Relaxed structures: amorphous Si59Al30Zr11 oxide

A learned potential made each cell by melting and quenching, and DFT then relaxed it at 0 K.

A cell of the glass, with its volume free (Al10O63Si20Zr4), relaxed in r2SCAN+rVV10:
97
Lattice="11.146 0 0 0 11.146 0 0 0 11.146" pbc="T T T"
O 7.766 4.472 0.079
O 10.667 4.871 0.154
O 5.866 6.86 0.207
O 6.506 10.199 0.352
O 8.725 7.214 0.548
O 8.581 1.894 0.594
O 6.021 2.703 0.605
Al 7.279 6.09 0.641
O 0.444 7.373 0.578
Al 1.777 8.462 0.69
O 3.308 7.479 0.817
Si 7.545 3.035 1.029
Si 4.607 3.422 0.994
O 3.972 10.512 1.018
O 1.873 0.89 1.05
Si 0.33 5.87 1.139
O 1.767 5.303 1.467
O 4.618 4.906 1.608
Si 5.483 10.379 1.593
Si 2.628 10.868 1.905
O 3.984 2.472 2.142
O 1.765 9.538 2.07
Al 3.248 5.891 2.178
Si 9.109 7.01 2.158
O 10.378 6.019 2.387
O 7.645 6.194 2.389
O 5.741 0.508 2.546
O 5.633 9.029 2.46
O 7.566 3.477 2.554
O 9.281 8.278 3.097
Si 4.483 1.345 3.205
O 3.168 0.371 3.299
O 4.359 6.851 3.297
Al 7.146 4.867 3.469
Si 5.059 8.241 3.721
O 2.52 5.392 3.886
O 5.571 4.739 4.274
O 3.93 9.096 4.538
O 4.965 1.863 4.628
O 6.32 7.837 4.646
O 8.189 5.136 4.801
Al 4.067 5.657 4.771
O 1.448 7.719 4.889
Zr 10.143 8.088 4.914
Al 1.26 5.902 5.012
Al 5.329 3.341 5.379
O 10.679 6.146 5.422
Si 2.873 8.303 5.51
O 10.819 9.712 5.663
O 3.824 4.119 5.858
O 3.648 6.94 5.951
Si 6.946 7.787 6.136
O 8.521 8.074 6.084
Si 7.566 4.927 6.239
O 1.413 4.812 6.424
O 6.622 3.633 6.493
O 2.354 9.412 6.634
O 6.751 6.284 6.742
O 2.23 2.188 6.864
Si 2.594 3.798 6.897
O 7.067 0.369 6.983
O 6.096 8.944 6.952
Al 0.614 9.211 7.011
O 4.398 11.107 7.189
O 8.775 4.621 7.31
Si 5.845 10.473 7.32
Zr 2.517 0.389 7.625
Zr 10.571 5.857 7.581
O 0.138 7.671 7.609
O 0.66 10.5 8.227
O 3.261 4.095 8.321
Si 7.44 0.759 8.536
O 0.46 4.704 8.824
O 7.139 2.261 8.96
O 6.217 10.695 9.006
Zr 7.729 4.165 9.083
O 9.169 6.266 9.123
O 8.807 0.327 9.194
O 5.829 4.656 9.177
O 2.459 0.932 9.508
Si 4.22 4.609 9.492
O 9.725 3.049 9.635
O 7.485 8.486 9.64
O 3.817 6.158 9.8
Si 0.254 10.055 9.779
O 10.144 9.127 9.901
Al 9.05 7.799 9.989
O 4.806 8.699 10.004
Si 11.065 3.909 10.088
Si 6.287 9.385 10.115
O 11.113 0.485 10.448
Al 9.495 1.421 10.354
O 1.594 9.52 10.456
Si 1.463 1.312 10.724
O 0.978 2.826 10.652
O 3.87 3.557 10.695
Si 4.441 7.283 10.777

A cell of the glass, with its volume free (Al10O63Si20Zr4), relaxed in r2SCAN+rVV10:
97
Lattice="11.008 0 0 0 11.008 0 0 0 11.008" pbc="T T T"
Si 1.668 6.471 0.146
Al 1.217 3.157 0.624
Si 8.365 8.038 0.76
O 9.227 0.607 1.007
O 6.951 8.533 1.318
O 7.745 2.835 1.401
O 2.619 4.118 1.437
O 1.3 1.73 1.627
Al 4.868 0.868 1.65
O 4.741 10.094 1.746
O 1.627 6.602 1.777
O 9.458 7.648 1.897
O 6.574 0.688 2.261
Al 6.614 9.856 2.367
Si 9.327 0.035 2.543
Si 1.925 5.182 2.497
O 4.258 2.049 2.744
Si 7.512 1.987 2.772
O 0.506 4.43 2.807
O 10.714 10.305 2.991
Zr 1.378 0.515 3.11
O 5.295 4.581 3.066
O 3.489 7.966 3.116
Si 4.098 9.443 3.101
O 8.289 9.882 3.071
O 8.884 1.379 3.394
O 8.821 4.607 3.508
O 3 10.477 3.585
Si 4.973 3.121 3.701
O 2.868 5.476 3.776
Zr 9.569 8.051 3.784
O 5.6 9.381 3.847
O 6.607 2.719 3.917
Zr 6.993 5.308 3.895
Si 10.39 4.782 3.982
O 7.671 7.303 4.013
O 10.533 6.421 4.186
Si 3.596 6.838 4.29
O 5.191 6.81 4.633
O 1.044 1.208 4.829
Al 6.33 8.131 4.871
O 4.234 3.131 5.142
O 10.775 3.827 5.193
O 2.799 7.287 5.615
O 6.787 5.238 5.81
O 7.05 9.023 6.127
O 9.468 8.04 6.265
Al 1.661 0.952 6.397
Si 3.616 3.439 6.605
O 9.166 10.665 6.632
Al 10.219 3.683 6.815
O 3.254 4.995 6.786
O 0.731 6.042 6.766
Si 8.46 9.204 6.848
O 2.907 10.838 6.796
O 2.245 2.599 6.908
O 9.134 5.048 6.91
Si 2.308 6.327 6.854
O 9.187 2.289 7.182
Si 7.564 5.119 7.202
Al 10.532 7.11 7.441
Si 9.733 0.854 7.578
O 0.346 0.965 7.608
O 4.596 2.902 7.773
O 6.906 3.899 7.981
O 0.419 8.509 8.049
O 2.62 7.084 8.237
O 0.233 3.659 8.317
O 7.434 6.303 8.339
O 8.256 9.089 8.45
Si 3.25 10.845 8.384
O 4.887 10.967 8.608
Al 1.588 2.461 8.658
Si 5.74 3.276 8.859
Si 1.744 8.283 8.934
O 10 6.287 9.014
O 2.481 1.04 9.091
O 2.774 9.492 9.119
O 9.195 0.47 9.181
O 6.598 1.952 9.418
Si 8.468 5.974 9.555
Al 10.582 4.531 9.718
Si 8.406 10.082 9.702
Si 5.734 0.583 9.811
O 8.762 4.379 9.944
O 2.22 3.308 10.116
O 5.082 4.022 10.11
O 6.978 10.634 10.261
O 1.256 7.837 10.433
O 3.141 6.029 10.694
Zr 8.76 2.197 10.82
O 10.605 2.9 10.816
Al 3.508 4.36 10.759
O 0.613 5.217 10.931
O 8.046 6.729 10.883
O 9.082 9.194 10.854
O 4.802 1.1 10.994

A cell of the glass, with its volume free (Al10O63Si20Zr4), relaxed in r2SCAN+rVV10:
97
Lattice="11.1656 0 0 0 11.1656 0 0 0 11.1656" pbc="T T T"
Al 6.699 6.015 0.028
O 9.928 10.808 0.235
O 4.541 2.894 0.284
O 3.646 6.796 0.417
O 8.292 5.676 0.596
O 1.502 5.454 0.823
Si 11.113 5.773 0.888
O 0.788 1.275 1.024
O 8.697 8.677 1.096
O 5.85 5.045 1.195
O 2.189 10.311 1.413
Si 4.795 3.9 1.501
Si 2.788 6.028 1.578
O 10.36 4.543 1.679
Si 8.784 4.824 1.838
O 10.828 7.081 1.755
O 3.506 4.667 2.121
Si 1.53 0.435 2.202
O 8.095 3.473 2.297
Al 9.351 7.705 2.331
O 5.288 2.965 2.815
O 2.43 7.001 2.811
O 2.683 1.302 2.881
O 8.569 6.106 3.026
O 0.289 11.15 3.166
Al 6.904 3.264 3.471
O 9.099 8.605 3.768
O 4.475 8.065 3.905
Zr 3.88 2.054 4.273
Si 2.987 7.44 4.277
O 7.036 4.73 4.539
Si 7.869 6.133 4.538
O 6.695 9.839 4.453
Si 10.692 0.065 4.574
O 9.002 11.115 4.569
O 6.762 7.282 4.719
Si 8.346 9.586 4.729
Si 5.696 8.467 4.84
O 7.09 2.293 4.883
O 2.184 8.703 4.916
O 2.258 3.056 5.135
O 4.769 0.642 5.173
O 3.074 6.124 5.205
O 10.734 1.537 5.295
O 2.035 0.28 5.473
O 4.68 3.672 5.543
O 11.145 9.997 5.512
O 8.952 6.304 5.684
Al 1.252 1.803 5.933
Al 3.12 4.514 5.882
Si 1.607 9.902 5.869
Al 6.342 3.937 6.042
Al 5.77 10.718 6.007
Zr 8.405 1.509 6.217
O 5.222 9.074 6.252
O 8.421 9.203 6.274
O 6.876 0.391 7.105
O 6.401 5.357 7.139
O 7.556 3.2 7.169
Zr 8.926 7.537 7.29
O 1.825 9.599 7.421
O 2.696 4.432 7.543
O 1.329 2.104 7.592
O 9.541 1.569 7.778
O 10.715 7.937 7.759
O 9.151 5.613 8.292
O 7.026 7.746 8.302
Si 1.804 3.404 8.399
Al 7.674 4.512 8.386
Al 5.838 6.408 8.422
O 0.391 4.175 8.761
Al 6.434 0.558 8.943
O 4.417 7.099 9.017
Zr 0.92 8.65 8.974
O 5.109 1.692 9.103
Si 9.192 1.953 9.306
Si 10.211 4.825 9.288
O 6.074 10.081 9.412
O 9.005 3.612 9.478
O 1.894 7.028 9.492
O 6.587 5.252 9.592
O 7.834 1.249 9.723
O 2.677 2.863 9.674
Si 6.923 8.745 9.66
O 8.504 9.196 9.717
O 10.568 1.749 10.104
Si 3.324 7.433 10.118
Si 3.969 2.026 10.193
O 1.155 10.802 10.179
O 3.065 9.087 10.326
O 10.556 5.745 10.528
O 10.852 8.584 10.53
O 3.542 0.568 10.81
O 6.457 7.717 10.813
Si 0.007 0.563 10.974
Si 9.498 9.273 11.023
Si 2.584 10.477 11.002

A cell of the glass, with its volume free (Al12O66Si21Zr3), relaxed in r2SCAN+rVV10:
102
Lattice="10.7858 0 0 0 10.7858 0 0 0 10.7858" pbc="T T T"
O 2.273 0.528 0.05
Zr 3.921 2.139 0.26
Si 8.973 6.976 0.397
O 7.326 7.344 0.477
O 4.993 5.51 0.654
O 0.766 3.328 0.86
O 9.757 8.246 0.947
Al 6.312 4.297 0.965
O 5.566 2.751 1.051
Si 10.364 2.338 1.232
O 9.383 5.696 1.255
O 1.002 9.588 1.518
O 3.191 3.95 1.706
O 3.555 9.367 1.708
Si 6.86 8.127 1.84
O 6.876 9.722 1.81
O 9.097 3.138 1.855
Si 3.951 5.388 1.915
Al 1.711 0.252 2.213
O 2.797 1.682 2.193
O 3.064 6.729 2.158
Si 10.741 8.612 2.183
O 5.398 7.635 2.258
O 0.058 1.243 2.406
Si 8.912 4.66 2.398
O 7.247 4.843 2.433
Si 3.875 8.079 2.591
O 7.942 7.578 2.911
O 8.078 0.955 3.009
Si 3.016 3.014 3.125
O 0.43 7.369 3.076
O 4.77 4.993 3.226
O 9.721 9.508 3.246
Si 6.946 10.646 3.16
O 5.406 0.297 3.405
Al 9.672 0.552 3.605
O 9.612 5.011 3.775
O 1.863 10.544 3.86
Al 6.297 5.277 3.988
O 2.084 3.921 4.064
Si 8.562 8.543 4.085
O 4.08 2.421 4.237
O 3.758 8.353 4.239
Al 10.469 6.41 4.339
O 7.389 9.614 4.407
Si 4.894 1.118 4.702
O 6.06 6.818 4.792
O 6.811 4.064 5.029
O 9.351 7.585 5.038
Al 2.681 9.722 5.053
O 9.676 0.623 5.296
Al 2.485 4.881 5.447
Si 4.67 7.304 5.404
O 6.186 1.505 5.547
O 0.855 5.791 5.636
O 3.657 6.094 5.581
O 4.057 0.028 5.676
Si 6.794 2.92 6.12
O 0.233 2.402 6.519
O 8.308 2.587 6.523
O 1.818 9.18 6.461
Si 9.612 1.58 6.591
O 4.799 8.332 6.608
O 2.897 3.848 6.978
O 5.631 3.319 7.223
Si 0.483 6.064 7.234
Al 4.768 9.963 7.15
O 9.859 6.83 7.302
Al 1.274 3.181 7.586
O 1.827 6.759 7.828
O 9.416 0.84 8.011
Si 4.349 3.934 7.969
O 0.446 4.672 8.031
O 8.248 4.875 8.011
Si 1.842 9.638 7.993
O 6.039 10.614 8.076
Si 8.568 6.457 8.235
O 7.121 7.173 8.332
O 3.436 9.956 8.339
O 1.04 0.156 8.36
O 4.665 5.458 8.415
O 1.336 2.728 9.264
O 4.005 3.069 9.299
O 7.625 2.49 9.408
Si 8.183 3.98 9.381
Si 2.058 7.011 9.425
O 1.565 8.645 9.369
Al 8.639 1.083 9.514
Zr 5.65 6.684 9.631
O 9.308 6.754 9.655
Si 6.164 10.355 9.66
Al 0.924 1.098 9.786
O 9.639 3.972 10.02
O 3.555 7.39 9.979
O 5.497 8.856 10.023
Al 0.566 4.245 10.077
O 7.642 10.61 10.158
O 7.081 4.873 10.272
O 1.388 5.834 10.271
O 4.888 0.366 10.445
Zr 3.476 9.524 10.472
O 10.111 1.309 10.682

A cell of the glass, with its volume free (Al10O65Si21Zr4), relaxed in r2SCAN+rVV10:
100
Lattice="11.0103 0 0 0 11.0103 0 0 0 11.0103" pbc="T T T"
Si 5.213 7.663 0.08
Si 2.536 8.77 0.127
Si 6.584 4.82 0.328
O 9.458 10.22 0.62
O 3.329 4.07 0.812
O 1.217 8.113 0.835
Si 0.916 6.512 1.049
O 8.049 5.176 1.087
O 10.28 6.322 1.095
O 8.132 7.95 1.124
Al 9.312 3.576 1.237
O 3.127 9.912 1.161
O 5.805 3.938 1.426
O 8.244 2.218 1.506
O 0.213 3.202 1.462
Si 8.799 6.564 1.582
Zr 6.991 0.863 1.692
O 5.444 8.01 1.656
Si 8.817 9.347 1.743
Si 4.296 4.263 2.041
O 1.41 5.878 2.449
O 4.394 5.774 2.622
O 7.772 10.258 2.604
O 9.946 8.697 2.736
Si 4.544 7.339 2.845
Si 2.983 9.687 2.754
O 3.065 8.05 2.928
O 9.482 4.017 3.108
Al 0.068 3.204 3.202
O 8.649 6.528 3.282
O 1.662 10.413 3.299
O 4.111 3.332 3.36
O 6.214 1.407 3.581
O 0.006 1.54 3.619
O 4.282 10.166 3.627
Si 9.678 7.716 3.992
Al 1.267 5.933 4.175
O 5.297 7.721 4.225
Si 0.786 0.332 4.278
Al 8.487 4.924 4.276
O 6.885 4.265 4.43
O 0.838 4.139 4.537
O 10.94 6.983 4.542
Zr 5.47 3.062 4.789
Al 6.653 0.337 4.911
Si 4.761 9.14 4.861
O 8.799 8.582 5.036
O 10.787 10.321 5.038
O 8.353 0.313 5.379
O 1.762 1.071 5.381
O 2.426 6.335 5.383
O 5.992 9.889 5.533
Si 9.311 10.018 5.562
O 3.434 8.818 5.705
O 8.999 5.464 5.838
O 6.033 1.503 6.126
Si 2.765 7.513 6.45
Zr 0.63 3.464 6.481
O 4.339 3.874 6.595
O 10.186 2.278 6.709
Si 2.278 0.734 6.888
O 3.758 0.199 6.958
O 9.26 9.962 7.184
O 0.101 5.133 7.295
Si 9.616 5.821 7.295
O 1.518 8.094 7.285
O 2.305 2.406 7.396
O 3.925 6.925 7.41
Zr 8.585 1.266 7.51
Al 5.271 0.759 7.568
Al 4.611 5.421 7.645
O 9.621 7.412 7.685
O 1.181 10.955 7.689
O 7.576 2.905 7.793
Si 3.721 3.096 7.95
O 6.262 5.257 7.951
O 6.53 10.843 8.33
Si 9.374 8.834 8.379
Al 1.294 9.373 8.407
O 8.781 5.145 8.5
O 4.698 2.054 8.603
Si 7.401 4.31 8.554
O 3.509 4.466 8.849
O 9.195 0.723 9.188
O 10.674 9.363 9.236
O 8.101 9.025 9.329
O 2.328 9.475 9.747
Si 6.777 9.936 9.676
O 1.429 3.18 9.934
O 5.707 8.756 10.023
O 6.984 3.933 10.088
Al 10.259 10.887 10.282
Al 2.45 4.479 10.395
O 9.799 3.313 10.568
O 1.439 5.81 10.733
O 0.368 1.027 10.848
Si 0.237 2.626 10.856
O 5.883 6.188 10.87
O 3.613 7.538 10.947
O 6.745 10.924 10.955
